Relaxed structures from a DFT study of a regular O atom near the interface of amorphous HfO2 on amorphous In2O3

They can include metastable forms and reference structures, such as a clean host or a free molecule. Learned potentials proposed many of the starting structures, and made any amorphous part.

A reaction's end (HHf40In52O158, charge +1), relaxed in r2SCAN:
251
Lattice="11 0 0 0 11 0 0 0 26.2338" pbc="T T T"
O 9.521 7.161 0.244
Hf 7.71 8.148 0.184
Hf 5.634 5.452 0.309
O 5.825 9.471 0.255
O 10.966 4.593 0.402
In 1.822 5.681 0.48
O 3.928 6.412 0.499
In 9.812 0.246 0.644
O 1.034 0.845 0.573
O 7.702 0.912 0.751
O 2.694 3.679 0.987
O 2.765 9.675 1.106
In 4.282 8.275 1.336
In 5.7 0.345 1.392
In 0.73 2.921 1.407
O 3.755 1.277 1.592
O 6.529 7.156 1.602
O 8.656 9.374 1.623
In 10.736 8.31 1.841
O 9.872 2.007 1.921
In 7.882 2.867 2.037
O 1.515 7.194 2.02
O 5.59 4.582 2.095
In 2.095 0.151 2.443
O 6.077 1.999 2.671
In 4.186 3.062 2.688
O 0.951 4.706 2.903
O 0.199 10.142 3.029
O 8.175 4.681 3.164
O 5.599 10.167 3.225
O 1.32 1.94 3.296
O 4.296 7.446 3.34
In 7.48 9.216 3.281
In 6.327 6.014 3.446
In 10.114 5.351 3.581
In 2.365 6.404 3.716
O 9.992 7.458 3.675
In 10.255 1.473 3.958
O 8.218 1.989 4.109
O 3.493 4.506 4.141
O 7.096 7.627 4.458
O 2.666 10.554 4.496
In 6.317 0.936 4.608
In 1.582 3.578 4.636
O 4.324 1.996 4.663
In 4.237 9.03 4.794
O 10.404 3.452 4.887
O 7.895 10.419 4.925
In 0.776 9.56 4.987
O 2.244 8.024 5.183
In 8.137 3.708 5.336
O 6.325 5.053 5.402
O 1.288 5.584 5.511
In 8.888 7.565 5.565
O 10.722 0.463 5.697
O 9.186 5.543 5.659
In 4.761 3.689 5.838
In 3.204 0.848 6.14
O 5.086 10.659 6.131
O 6.673 2.422 6.26
O 1.852 2.551 6.428
O 10.345 8.865 6.429
O 4.587 7.897 6.609
In 8.996 10.554 6.644
In 10.766 4.846 6.841
In 2.617 6.706 6.892
O 4.122 5.178 7.214
In 5.967 6.322 7.189
O 7.562 7.893 7.154
O 4.205 2.307 7.511
In 0.337 1.612 7.552
O 9.794 3.129 7.646
O 1.891 10.901 7.625
In 5.702 9.361 7.822
In 6.034 1.429 7.992
O 1.497 4.982 8.1
O 7.418 10.789 8.068
O 10.135 0.096 8.383
O 1.573 7.669 8.395
O 9.83 5.999 8.462
In 0.45 9.373 8.519
In 2.942 3.616 8.55
O 7.199 5.129 8.627
O 4.72 10.907 9.039
In 8.203 7.232 9.062
O 5.927 7.668 9.06
O 1.504 2.144 9.385
In 9.017 3.988 9.416
In 2.708 0.359 9.623
In 0.646 6.16 9.565
O 9.666 8.761 9.595
O 6.479 2.229 9.85
In 8.674 10.863 9.943
O 4.045 4.295 10.115
In 6.062 4.315 10.216
O 1.431 9.917 10.395
O 10.688 4.55 10.53
O 9.37 1.883 10.618
O 6.715 9.952 10.812
In 5.529 0.707 11.014
In 5.624 7.894 11.097
In 0.38 2.694 11.17
O 3.557 7.349 11.225
O 7.955 7.362 11.178
O 7.915 4.254 11.299
O 3.565 1.119 11.413
O 0.657 7.029 11.439
O 5.795 5.834 11.698
In 9.858 8.196 11.695
O 1.949 4.191 11.925
In 2.058 8.598 11.879
O 9.194 10.239 11.908
In 3.723 5.364 11.98
In 8.31 2.535 12.435
O 6.817 0.958 12.653
In 7.711 5.883 12.712
In 0.275 5.356 12.834
O 0.921 1.465 12.859
In 7.342 9.879 12.931
In 2.943 2.413 13.033
O 10.225 3.584 12.993
O 4.578 3.665 13.129
O 5.815 8.516 13.111
O 0.254 9.006 13.246
O 9.575 6.768 13.321
O 3.177 9.133 13.538
In 10.39 10.899 13.477
H 6.682 0.815 14.051
O 9.221 1.523 14.079
O 7.201 3.398 14.157
O 4.012 6.092 14.165
O 1.565 3.88 14.437
O 8.779 9.376 14.533
O 3.609 1.111 14.603
O 6.809 5.958 14.579
O 0.834 6.419 14.629
Hf 0.097 2.603 14.673
Hf 4.514 8.119 14.727
Hf 5.435 4.314 14.815
In 2.242 10.493 14.786
O 6.768 0.485 15.054
Hf 10.512 7.952 15.05
O 0.466 0.508 15.243
Hf 2.451 5.509 15.522
Hf 7.966 2.287 15.705
O 9.646 3.631 15.711
O 6.254 8.465 15.726
O 1.216 8.833 15.677
O 3.626 3.886 15.962
O 3.861 9.804 16.067
Hf 4.845 0.689 16.203
O 9.248 6.546 16.231
O 5.917 2.667 16.308
O 3.359 7.228 16.322
Hf 7.168 6.845 16.419
Hf 8.064 10.039 16.397
O 9.074 0.806 16.601
O 0.836 2.451 16.691
O 5.696 5.426 16.711
O 9.998 9.33 16.816
Hf 9.394 4.781 17.325
Hf 0.053 0.764 17.444
O 1.731 5.096 17.365
Hf 2.259 8.553 17.374
O 6.272 10.753 17.38
O 3.604 1.214 17.635
O 8.036 3.281 17.561
Hf 2.544 3.156 17.657
O 7.808 8.403 17.714
O 1.49 10.422 17.885
Hf 6.216 4.045 18.013
O 0.658 7.513 18.117
O 7.653 5.675 18.235
O 4.385 3.464 18.565
O 10.608 4.494 18.811
Hf 9.899 8.645 18.769
O 8.484 10.386 18.808
O 10.036 1.604 19.048
O 1.466 1.675 19.003
Hf 6.56 9.73 19.073
O 3.176 9.071 19.184
Hf 2.896 0.177 19.385
Hf 1.212 5.853 19.369
O 5.843 7.895 19.365
O 2.114 3.914 19.635
O 3.157 6.283 19.561
O 4.966 10.793 19.849
O 9.063 7.225 19.88
Hf 0.218 2.949 20.146
O 6.126 4.504 20.084
Hf 7.144 6.44 20.203
O 10.512 9.91 20.207
Hf 8.92 0.616 20.427
Hf 4.08 3.693 20.527
Hf 4.028 7.696 20.491
O 7.198 1.82 20.592
O 0.521 7.416 20.646
O 3.652 1.724 20.792
O 7.164 10.262 21.036
O 0.281 4.918 21.198
O 1.926 10.762 21.215
O 8.427 5.154 21.269
O 9.564 2.505 21.361
Hf 5.605 0.803 21.512
O 5.477 6.675 21.486
Hf 0.84 9.107 21.703
Hf 7.451 3.509 21.827
Hf 9.904 6.538 21.823
O 1.075 2.475 22
O 3.181 4.74 21.985
O 7.796 7.61 21.975
O 2.789 8.085 22.025
O 5.367 2.872 22.14
O 9.325 0.127 22.364
O 10.012 8.533 22.614
O 4.258 10.936 22.717
Hf 2.46 1.072 22.821
Hf 8.037 9.569 22.864
Hf 1.31 4.449 23.021
O 6.455 4.799 23.188
O 0.654 6.473 23.206
Hf 10.221 1.793 23.295
Hf 6.473 6.821 23.353
O 6.786 0.337 23.523
O 8.198 2.804 23.528
Hf 4.438 4.407 23.608
O 6.154 8.848 23.624
O 0.804 0.61 23.836
O 2.984 2.833 23.81
O 1.159 9.056 23.793
O 9.219 6.285 23.872
O 4.55 6.447 23.934
O 10.749 3.659 24.013
Hf 2.626 7.328 23.977
O 2.491 5.24 24.516
Hf 5.026 10.318 24.522
Hf 10.475 7.88 24.655
O 8.581 9.015 24.77
O 3.132 0.433 24.857
O 3.527 8.915 24.913
O 9.342 1.136 25.034
Hf 7.414 1.779 25.096
In 9.383 4.759 25.312
O 6.9 6.564 25.38
O 4.979 3.87 25.493
Hf 1.767 10.093 25.54
O 5.471 1.129 25.587
O 1.286 7.406 25.589
In 3.527 2.247 25.869
O 7.793 3.651 26.203
O 10.863 9.508 26.218

A reaction's end (HHf40In52O158, charge +1), relaxed in r2SCAN:
251
Lattice="11 0 0 0 11 0 0 0 26.2338" pbc="T T T"
Hf 7.717 8.138 0.186
Hf 5.58 5.479 0.282
O 9.522 7.17 0.263
O 5.826 9.481 0.251
O 10.947 4.581 0.389
In 1.793 5.675 0.506
O 3.881 6.434 0.503
In 9.817 0.237 0.643
O 1.036 0.847 0.563
O 7.705 0.893 0.747
O 2.684 3.678 0.98
O 2.759 9.68 1.107
In 4.287 8.292 1.336
In 5.695 0.358 1.377
In 0.721 2.914 1.39
O 3.75 1.283 1.583
O 6.48 7.187 1.589
O 8.654 9.375 1.628
In 10.726 8.329 1.849
O 9.868 2.005 1.907
In 7.884 2.876 2.013
O 1.495 7.213 2.027
O 5.571 4.612 2.071
In 2.088 0.161 2.436
O 6.068 2.026 2.641
In 4.174 3.085 2.664
O 0.941 4.726 2.88
O 0.184 10.17 3.037
O 8.165 4.702 3.145
O 5.589 10.195 3.224
O 1.311 1.954 3.288
O 4.281 7.475 3.349
In 7.473 9.253 3.285
In 6.312 6.041 3.425
In 10.106 5.375 3.562
In 2.355 6.437 3.72
O 9.993 7.48 3.687
In 10.246 1.486 3.947
O 8.21 2.007 4.08
O 3.478 4.535 4.122
O 7.094 7.649 4.44
O 2.651 10.582 4.496
In 6.302 0.97 4.579
O 4.309 2.029 4.64
In 1.567 3.603 4.614
In 4.221 9.065 4.791
O 10.389 3.476 4.865
O 7.87 10.448 4.939
In 0.757 9.593 5.002
O 2.227 8.058 5.19
In 8.128 3.739 5.296
O 6.311 5.091 5.384
O 1.278 5.61 5.499
O 9.174 5.567 5.649
In 8.876 7.588 5.562
O 10.691 0.488 5.699
In 4.742 3.733 5.808
In 3.183 0.889 6.128
O 5.072 10.706 6.125
O 6.664 2.462 6.213
O 1.827 2.585 6.413
O 10.32 8.896 6.445
O 4.574 7.935 6.611
In 8.966 10.581 6.663
In 10.758 4.882 6.829
In 2.597 6.745 6.894
O 7.542 7.924 7.145
O 4.11 5.222 7.201
In 5.958 6.362 7.174
In 0.309 1.645 7.537
O 4.193 2.355 7.476
O 9.781 3.173 7.635
O 1.854 10.933 7.61
In 5.675 9.399 7.811
In 6.027 1.466 7.927
O 1.488 5.027 8.093
O 7.386 10.814 8.097
O 10.098 0.145 8.397
O 1.543 7.717 8.389
In 2.94 3.66 8.533
O 9.813 6.05 8.458
In 0.401 9.41 8.532
O 7.181 5.197 8.613
O 4.67 10.954 8.995
In 8.179 7.285 9.064
O 5.932 7.765 9.1
O 1.494 2.191 9.357
In 9.01 4.043 9.394
In 2.652 0.384 9.605
In 0.628 6.201 9.559
O 9.611 8.846 9.636
O 6.471 2.3 9.767
In 8.641 10.904 9.997
O 4.039 4.322 10.111
In 6.057 4.376 10.201
O 1.39 9.951 10.402
O 10.686 4.573 10.518
O 9.38 1.92 10.627
In 5.449 0.795 10.883
O 6.665 10.104 10.967
In 0.422 2.736 11.159
O 3.573 7.397 11.232
O 7.924 7.409 11.169
In 5.649 8.004 11.155
O 7.919 4.333 11.276
O 3.511 1.176 11.383
O 0.597 7.09 11.412
O 5.784 5.89 11.694
In 9.778 8.269 11.745
O 1.945 4.263 11.936
In 2.039 8.612 11.871
In 3.732 5.397 11.978
O 9.059 10.305 12.017
In 8.429 2.668 12.425
O 6.678 1.276 12.547
In 7.679 5.961 12.711
O 0.92 1.479 12.836
In 0.26 5.419 12.8
O 10.28 3.619 13.004
In 2.937 2.425 13.07
O 4.61 3.634 13.111
H 6.231 1.802 13.233
O 5.864 8.578 13.182
O 0.247 9.01 13.232
In 7.231 10.155 13.204
O 9.561 6.781 13.322
O 3.18 9.098 13.533
In 10.426 10.902 13.462
O 9.226 1.511 14.03
O 7.19 3.346 14.143
O 4.028 6.053 14.163
O 1.629 3.798 14.441
O 3.673 1.062 14.569
O 6.817 5.925 14.588
O 0.837 6.38 14.623
O 8.825 9.306 14.61
Hf 0.117 2.585 14.684
Hf 4.528 8.088 14.737
Hf 5.442 4.296 14.819
In 2.277 10.466 14.791
O 6.883 0.292 15.077
Hf 10.502 7.944 15.081
O 0.502 0.493 15.224
Hf 2.453 5.473 15.517
Hf 7.956 2.167 15.657
O 9.641 3.574 15.685
O 1.233 8.802 15.666
O 6.235 8.391 15.792
O 3.66 3.862 15.961
O 3.884 9.748 16.054
Hf 4.921 0.62 16.176
O 9.274 6.495 16.243
O 5.926 2.571 16.271
O 3.366 7.174 16.322
Hf 7.191 6.797 16.445
Hf 8.09 10.012 16.451
O 9.13 0.77 16.595
O 0.849 2.418 16.696
O 5.734 5.354 16.722
O 10.053 9.308 16.87
Hf 9.403 4.705 17.309
Hf 0.083 0.713 17.442
O 1.748 5.041 17.356
Hf 2.276 8.509 17.366
O 6.275 10.701 17.439
O 8.042 3.196 17.524
O 3.643 1.15 17.601
Hf 2.579 3.099 17.644
O 7.846 8.339 17.747
O 1.534 10.381 17.874
Hf 6.249 3.968 18.017
O 0.683 7.461 18.108
O 7.683 5.598 18.248
O 4.414 3.395 18.562
O 10.623 4.44 18.799
Hf 9.933 8.592 18.794
O 8.499 10.345 18.812
O 1.502 1.626 18.994
O 10.068 1.552 19.046
Hf 6.58 9.665 19.101
O 3.192 9.014 19.182
Hf 2.932 0.128 19.369
Hf 1.226 5.804 19.356
O 5.852 7.828 19.369
O 2.137 3.865 19.622
O 3.172 6.226 19.568
O 9.077 7.168 19.894
O 4.979 10.725 19.877
Hf 0.245 2.902 20.134
O 6.142 4.456 20.081
Hf 7.159 6.388 20.204
O 10.53 9.879 20.218
Hf 8.939 0.578 20.424
Hf 4.096 3.653 20.521
Hf 4.039 7.643 20.496
O 7.212 1.782 20.589
O 0.528 7.39 20.628
O 3.676 1.683 20.788
O 7.186 10.226 21.044
O 0.302 4.885 21.184
O 1.951 10.718 21.209
O 8.439 5.114 21.287
O 9.585 2.465 21.351
Hf 5.624 0.763 21.516
O 5.49 6.624 21.502
Hf 0.862 9.069 21.705
Hf 7.463 3.469 21.828
Hf 9.92 6.504 21.82
O 1.095 2.437 21.991
O 3.2 4.705 21.979
O 7.806 7.579 21.974
O 2.803 8.036 22.035
O 5.382 2.837 22.144
O 9.338 0.093 22.364
O 10.025 8.499 22.615
O 4.27 10.902 22.718
Hf 2.48 1.038 22.809
Hf 8.052 9.534 22.864
Hf 1.329 4.42 23.012
O 6.474 4.76 23.201
O 0.66 6.439 23.199
Hf 10.24 1.754 23.286
Hf 6.5 6.784 23.359
O 6.797 0.306 23.515
O 8.225 2.774 23.524
Hf 4.454 4.376 23.603
O 6.168 8.813 23.634
O 0.824 0.571 23.829
O 2.995 2.804 23.802
O 1.17 9.02 23.796
O 9.219 6.262 23.878
O 10.77 3.622 24.001
O 4.578 6.41 23.975
Hf 2.637 7.294 23.993
O 2.499 5.213 24.508
Hf 5.037 10.292 24.524
Hf 10.478 7.855 24.66
O 8.591 8.997 24.774
O 3.145 0.413 24.854
O 3.532 8.893 24.922
O 9.356 1.099 25.024
Hf 7.428 1.746 25.087
In 9.381 4.704 25.274
O 6.917 6.541 25.394
O 4.968 3.861 25.502
Hf 1.771 10.083 25.528
O 5.476 1.122 25.569
O 1.28 7.372 25.587
In 3.521 2.235 25.859
O 7.812 3.602 26.179
O 10.873 9.502 26.218

A reaction's end (HHf40In52O158, charge +1), relaxed in HSE06:
251
Lattice="11 0 0 0 11 0 0 0 26.2338" pbc="T T T"
O 10.855 9.506 -0.001
Hf 7.713 8.125 0.213
Hf 5.61 5.48 0.324
O 9.518 7.174 0.276
O 5.777 9.456 0.293
O 10.971 4.555 0.391
In 1.806 5.653 0.479
O 3.903 6.424 0.496
O 1.011 0.855 0.582
In 9.805 0.237 0.653
O 7.702 0.889 0.754
O 2.684 3.664 0.988
O 2.715 9.698 1.098
In 4.198 8.29 1.314
In 5.696 0.347 1.404
In 0.722 2.906 1.421
O 3.753 1.284 1.607
O 6.548 7.091 1.585
O 8.634 9.368 1.649
In 10.747 8.296 1.849
O 9.868 1.978 1.948
In 7.894 2.848 2.035
O 1.513 7.158 2.018
O 5.569 4.598 2.107
In 2.077 0.158 2.447
O 6.084 2.01 2.66
In 4.194 3.07 2.691
O 0.93 4.683 2.908
O 0.227 10.096 3.033
O 8.192 4.667 3.162
O 1.301 1.934 3.308
O 4.263 7.524 3.317
In 7.479 9.27 3.314
O 5.617 10.22 3.26
In 6.395 6.004 3.428
In 10.121 5.342 3.596
In 2.371 6.416 3.72
O 10.018 7.427 3.678
In 10.246 1.511 3.994
O 8.211 2.015 4.122
O 3.474 4.517 4.134
O 7.146 7.63 4.418
O 2.658 10.569 4.513
In 6.31 0.968 4.616
In 1.581 3.585 4.632
O 4.332 2.034 4.668
In 4.22 9.058 4.798
O 10.403 3.462 4.912
In 0.777 9.566 4.99
O 7.883 10.457 4.95
O 2.241 8.026 5.19
In 8.115 3.732 5.324
O 6.32 5.078 5.391
O 1.29 5.583 5.516
In 8.906 7.553 5.556
O 10.711 0.466 5.7
O 9.19 5.535 5.671
In 4.754 3.726 5.836
In 3.203 0.876 6.141
O 5.069 10.697 6.14
O 6.665 2.455 6.262
O 1.836 2.541 6.41
O 10.334 8.876 6.404
O 4.602 7.942 6.605
In 9.002 10.553 6.651
In 10.774 4.835 6.846
In 2.61 6.718 6.887
O 7.58 7.868 7.142
O 4.13 5.226 7.196
In 5.969 6.359 7.184
O 4.2 2.352 7.503
In 0.349 1.609 7.567
O 1.896 10.925 7.645
O 9.839 3.137 7.694
In 5.692 9.4 7.825
In 6.026 1.452 7.979
O 1.508 4.989 8.105
O 7.417 10.812 8.057
O 10.141 0.091 8.387
O 1.549 7.671 8.373
O 9.832 5.99 8.47
In 0.468 9.391 8.541
In 2.946 3.632 8.57
O 7.2 5.162 8.635
O 4.724 10.942 9.033
In 8.214 7.246 9.051
O 5.941 7.721 9.056
O 1.522 2.154 9.399
In 9.033 4.015 9.427
In 2.724 0.377 9.637
In 0.642 6.167 9.556
O 9.684 8.76 9.594
O 6.464 2.255 9.827
In 8.681 10.873 9.944
O 4.064 4.322 10.104
In 6.075 4.331 10.205
O 1.481 9.909 10.39
O 10.704 4.558 10.536
O 9.378 1.885 10.635
O 6.74 9.992 10.791
In 5.553 0.736 11.005
In 5.627 7.89 11.089
In 0.384 2.706 11.175
O 3.569 7.346 11.242
O 7.964 7.369 11.164
O 7.921 4.255 11.3
O 3.596 1.136 11.41
O 0.658 7.038 11.425
O 5.807 5.839 11.685
In 9.862 8.199 11.689
O 1.96 4.203 11.933
In 2.064 8.588 11.878
O 9.208 10.234 11.902
In 3.737 5.361 11.976
In 8.323 2.542 12.442
O 6.835 0.964 12.644
In 7.717 5.896 12.695
O 0.928 1.478 12.849
In 0.286 5.362 12.825
In 7.348 9.893 12.904
In 2.954 2.409 13.033
O 10.237 3.598 12.996
O 4.572 3.671 13.129
O 5.81 8.552 13.081
O 0.248 9.01 13.24
O 9.58 6.769 13.298
O 3.163 9.137 13.533
In 10.39 10.899 13.476
H 6.692 0.812 14.065
O 9.235 1.525 14.075
O 7.203 3.378 14.161
O 4.016 6.096 14.161
O 1.576 3.878 14.439
O 8.773 9.383 14.516
O 3.603 1.108 14.606
O 6.821 5.943 14.557
O 0.834 6.415 14.617
Hf 0.107 2.604 14.663
Hf 4.51 8.122 14.71
Hf 5.446 4.31 14.809
In 2.247 10.49 14.791
Hf 10.513 7.949 15.035
O 6.77 0.489 15.053
O 0.476 0.506 15.228
Hf 2.456 5.507 15.514
Hf 7.976 2.278 15.705
O 9.652 3.613 15.721
O 6.255 8.446 15.698
O 1.21 8.835 15.674
O 3.637 3.895 15.965
O 3.865 9.805 16.055
Hf 4.846 0.688 16.201
O 9.241 6.526 16.222
O 5.923 2.661 16.308
O 3.35 7.24 16.302
Hf 7.17 6.835 16.405
Hf 8.067 10.027 16.386
O 9.082 0.789 16.597
O 0.85 2.447 16.681
O 5.711 5.414 16.692
O 9.978 9.285 16.805
Hf 9.389 4.771 17.324
Hf 0.062 0.775 17.44
O 1.741 5.095 17.36
Hf 2.25 8.551 17.37
O 6.276 10.742 17.369
O 3.606 1.205 17.634
O 8.033 3.277 17.557
Hf 2.551 3.159 17.652
O 7.785 8.397 17.705
O 1.479 10.417 17.889
Hf 6.215 4.04 18.007
O 0.655 7.51 18.12
O 7.647 5.668 18.232
O 4.39 3.453 18.569
O 10.613 4.485 18.802
Hf 9.889 8.633 18.772
O 8.486 10.367 18.809
O 1.474 1.677 18.993
O 10.047 1.586 19.052
Hf 6.56 9.723 19.067
O 3.181 9.076 19.17
Hf 2.896 0.174 19.387
Hf 1.209 5.847 19.364
O 5.841 7.896 19.382
O 2.12 3.912 19.63
O 3.141 6.305 19.556
O 9.038 7.229 19.888
O 4.972 10.785 19.856
Hf 0.224 2.941 20.144
O 6.124 4.494 20.081
Hf 7.135 6.431 20.214
O 10.504 9.896 20.214
Hf 8.93 0.595 20.432
Hf 4.085 3.675 20.53
Hf 4.017 7.705 20.491
O 7.207 1.807 20.615
O 0.493 7.407 20.641
O 3.654 1.708 20.8
O 7.172 10.25 21.037
O 0.278 4.902 21.191
O 1.923 10.749 21.218
O 8.422 5.141 21.27
O 9.583 2.47 21.363
Hf 5.617 0.785 21.518
O 5.461 6.675 21.482
Hf 0.828 9.092 21.71
Hf 7.439 3.504 21.838
Hf 9.899 6.526 21.831
O 1.086 2.465 21.996
O 3.184 4.718 21.982
O 7.788 7.581 22.004
O 2.77 8.088 22.022
O 5.369 2.859 22.137
O 9.325 0.102 22.371
O 10.001 8.508 22.624
O 4.261 10.939 22.729
Hf 2.474 1.072 22.813
Hf 8.03 9.552 22.875
Hf 1.313 4.437 23.008
O 6.436 4.801 23.18
O 0.675 6.464 23.175
Hf 10.224 1.768 23.294
Hf 6.427 6.826 23.358
O 6.784 0.322 23.532
O 8.201 2.789 23.53
Hf 4.424 4.401 23.618
O 6.134 8.852 23.621
O 0.819 0.595 23.834
O 2.993 2.824 23.815
O 1.132 9.037 23.807
O 9.269 6.247 23.904
O 4.517 6.445 23.931
O 10.762 3.629 24
Hf 2.592 7.321 23.981
O 2.484 5.225 24.506
Hf 5.009 10.311 24.537
Hf 10.46 7.863 24.672
O 8.562 8.982 24.777
O 3.136 0.449 24.867
O 3.489 8.927 24.916
O 9.347 1.113 25.035
Hf 7.423 1.754 25.101
In 9.404 4.695 25.295
O 6.876 6.569 25.371
O 4.981 3.878 25.503
Hf 1.738 10.13 25.522
O 5.476 1.117 25.601
O 1.256 7.354 25.586
In 3.543 2.252 25.878
O 7.834 3.605 26.206

A reaction's end (HHf40In52O158, charge +1), relaxed in HSE06:
251
Lattice="11 0 0 0 11 0 0 0 26.2338" pbc="T T T"
O 10.867 9.496 0.001
Hf 7.719 8.118 0.214
Hf 5.557 5.503 0.295
O 9.517 7.178 0.297
O 5.782 9.472 0.284
O 10.959 4.54 0.373
In 1.779 5.648 0.51
O 3.856 6.445 0.502
O 1.016 0.85 0.576
In 9.812 0.227 0.652
O 7.705 0.871 0.752
O 2.676 3.662 0.984
O 2.722 9.692 1.107
In 4.226 8.301 1.326
In 5.691 0.36 1.389
In 0.714 2.898 1.406
O 3.748 1.287 1.598
O 6.478 7.139 1.573
O 8.633 9.367 1.656
O 9.864 1.975 1.935
In 10.734 8.313 1.861
In 7.895 2.858 2.013
O 1.485 7.17 2.032
O 5.55 4.627 2.082
In 2.072 0.164 2.44
O 6.074 2.035 2.632
In 4.181 3.092 2.665
O 0.912 4.693 2.882
O 0.212 10.12 3.042
O 8.177 4.691 3.142
O 1.292 1.944 3.302
O 4.253 7.543 3.337
In 7.473 9.305 3.318
O 5.605 10.242 3.254
In 6.367 6.036 3.407
In 10.11 5.367 3.577
In 2.359 6.449 3.727
O 10.016 7.449 3.693
In 10.236 1.524 3.984
O 8.202 2.034 4.093
O 3.457 4.544 4.115
O 7.142 7.651 4.401
O 2.642 10.595 4.516
In 6.293 1.002 4.587
O 4.316 2.064 4.644
In 1.564 3.607 4.61
In 4.202 9.091 4.8
O 10.386 3.487 4.894
In 0.756 9.599 5.006
O 7.856 10.488 4.963
O 2.222 8.06 5.2
In 8.102 3.765 5.283
O 6.301 5.115 5.371
O 1.278 5.609 5.502
In 8.892 7.576 5.555
O 10.68 0.491 5.703
O 9.173 5.559 5.665
In 4.732 3.769 5.804
In 3.181 0.916 6.128
O 5.053 10.741 6.135
O 6.654 2.494 6.216
O 1.81 2.575 6.396
O 10.307 8.908 6.422
O 4.586 7.978 6.612
In 8.968 10.581 6.67
In 10.764 4.871 6.83
In 2.586 6.758 6.892
O 7.556 7.903 7.132
O 4.114 5.268 7.182
In 5.957 6.397 7.167
O 4.187 2.399 7.468
In 0.319 1.642 7.553
O 1.858 10.958 7.632
O 9.824 3.183 7.686
In 5.664 9.438 7.816
In 6.017 1.491 7.918
O 1.495 5.038 8.096
O 7.382 10.838 8.085
O 10.101 0.141 8.399
O 1.516 7.722 8.369
In 2.944 3.68 8.548
O 9.81 6.048 8.464
O 7.175 5.229 8.618
In 0.415 9.43 8.552
O 4.673 10.989 8.994
In 8.183 7.305 9.054
O 5.949 7.819 9.099
O 1.512 2.205 9.369
In 9.022 4.085 9.397
In 0.621 6.21 9.55
In 2.666 0.406 9.619
O 9.622 8.852 9.639
O 6.448 2.322 9.752
In 8.644 10.905 10.004
O 4.053 4.359 10.096
In 6.066 4.39 10.191
O 1.435 9.947 10.396
O 10.696 4.583 10.52
O 9.396 1.904 10.651
In 5.47 0.814 10.879
O 6.691 10.137 10.947
In 0.427 2.754 11.158
O 7.935 7.409 11.156
In 5.658 8.002 11.15
O 7.926 4.328 11.269
O 3.588 7.4 11.253
O 3.539 1.191 11.383
O 0.601 7.1 11.396
O 5.796 5.894 11.683
In 9.782 8.268 11.742
O 1.95 4.285 11.938
In 2.046 8.605 11.867
In 3.743 5.398 11.973
O 9.068 10.29 12.024
In 8.45 2.671 12.424
O 6.704 1.273 12.541
In 7.689 5.963 12.692
O 0.929 1.492 12.817
In 0.271 5.426 12.789
O 10.291 3.631 13.005
In 2.949 2.421 13.075
O 4.601 3.644 13.104
H 6.285 1.806 13.234
O 5.851 8.617 13.158
O 0.24 9.015 13.224
In 7.243 10.158 13.198
O 9.568 6.776 13.299
In 10.45 10.916 13.431
O 3.16 9.106 13.529
O 9.245 1.509 14.022
O 7.186 3.314 14.133
O 4.035 6.055 14.159
O 1.647 3.785 14.439
O 3.67 1.057 14.574
O 6.84 5.898 14.565
O 0.838 6.373 14.611
O 8.816 9.281 14.615
Hf 0.126 2.586 14.675
Hf 4.516 8.09 14.722
Hf 5.452 4.29 14.808
In 2.282 10.464 14.8
O 6.896 0.284 15.073
Hf 10.501 7.944 15.068
O 0.512 0.492 15.202
Hf 2.458 5.468 15.507
Hf 7.966 2.156 15.651
O 9.645 3.558 15.688
O 1.225 8.805 15.665
O 6.221 8.36 15.768
O 3.674 3.869 15.961
O 3.885 9.746 16.045
Hf 4.927 0.615 16.174
O 9.274 6.478 16.237
O 5.935 2.561 16.267
O 3.351 7.181 16.302
Hf 7.196 6.788 16.426
Hf 8.1 10.004 16.447
O 9.139 0.76 16.592
O 0.859 2.409 16.685
O 5.751 5.341 16.699
O 10.047 9.286 16.876
Hf 9.4 4.694 17.306
O 1.757 5.035 17.349
Hf 0.09 0.716 17.437
Hf 2.267 8.506 17.363
O 6.28 10.686 17.43
O 8.039 3.192 17.515
O 3.65 1.14 17.599
Hf 2.586 3.098 17.637
O 7.829 8.333 17.734
O 1.529 10.377 17.878
Hf 6.249 3.963 18.006
O 0.682 7.455 18.112
O 7.677 5.589 18.241
O 4.418 3.386 18.563
O 10.627 4.427 18.788
Hf 9.928 8.58 18.803
O 8.499 10.326 18.817
O 1.513 1.627 18.983
O 10.082 1.529 19.05
Hf 6.581 9.656 19.096
O 3.2 9.016 19.168
Hf 2.934 0.124 19.37
Hf 1.224 5.796 19.35
O 5.853 7.826 19.385
O 2.143 3.862 19.615
O 3.156 6.245 19.564
O 9.05 7.172 19.904
O 4.986 10.715 19.884
Hf 0.252 2.892 20.131
O 6.142 4.442 20.077
Hf 7.151 6.376 20.215
O 10.523 9.866 20.229
Hf 8.949 0.556 20.432
Hf 4.102 3.633 20.521
Hf 4.029 7.649 20.496
O 7.222 1.767 20.614
O 0.499 7.383 20.622
O 3.681 1.666 20.792
O 7.192 10.211 21.047
O 0.3 4.869 21.173
O 1.95 10.703 21.212
O 8.435 5.101 21.29
O 9.606 2.429 21.353
Hf 5.635 0.745 21.523
O 5.475 6.622 21.498
Hf 0.851 9.054 21.715
Hf 7.451 3.463 21.84
Hf 9.915 6.492 21.828
O 1.108 2.428 21.986
O 3.204 4.682 21.975
O 7.799 7.55 22.005
O 2.786 8.036 22.032
O 5.383 2.825 22.14
O 9.336 0.069 22.374
O 10.015 8.476 22.627
O 4.273 10.906 22.731
Hf 2.491 1.036 22.803
Hf 8.043 9.517 22.876
Hf 1.332 4.409 22.997
O 6.456 4.76 23.195
O 0.683 6.431 23.166
Hf 10.243 1.731 23.286
Hf 6.454 6.787 23.365
O 6.794 0.289 23.527
O 8.226 2.756 23.526
Hf 4.439 4.367 23.612
O 6.149 8.815 23.632
O 0.836 0.557 23.825
O 3.004 2.793 23.808
O 1.145 9.001 23.813
O 9.271 6.226 23.909
O 10.779 3.595 23.984
O 4.548 6.405 23.974
Hf 2.606 7.285 23.997
O 2.493 5.196 24.495
Hf 5.021 10.285 24.539
Hf 10.463 7.839 24.677
O 8.574 8.965 24.783
O 3.147 0.423 24.867
O 3.497 8.902 24.922
O 9.363 1.08 25.028
Hf 7.437 1.722 25.095
In 9.404 4.646 25.261
O 6.895 6.546 25.386
O 4.968 3.868 25.512
Hf 1.75 10.107 25.519
O 5.481 1.112 25.583
O 1.251 7.321 25.586
In 3.536 2.237 25.869
O 7.852 3.562 26.185
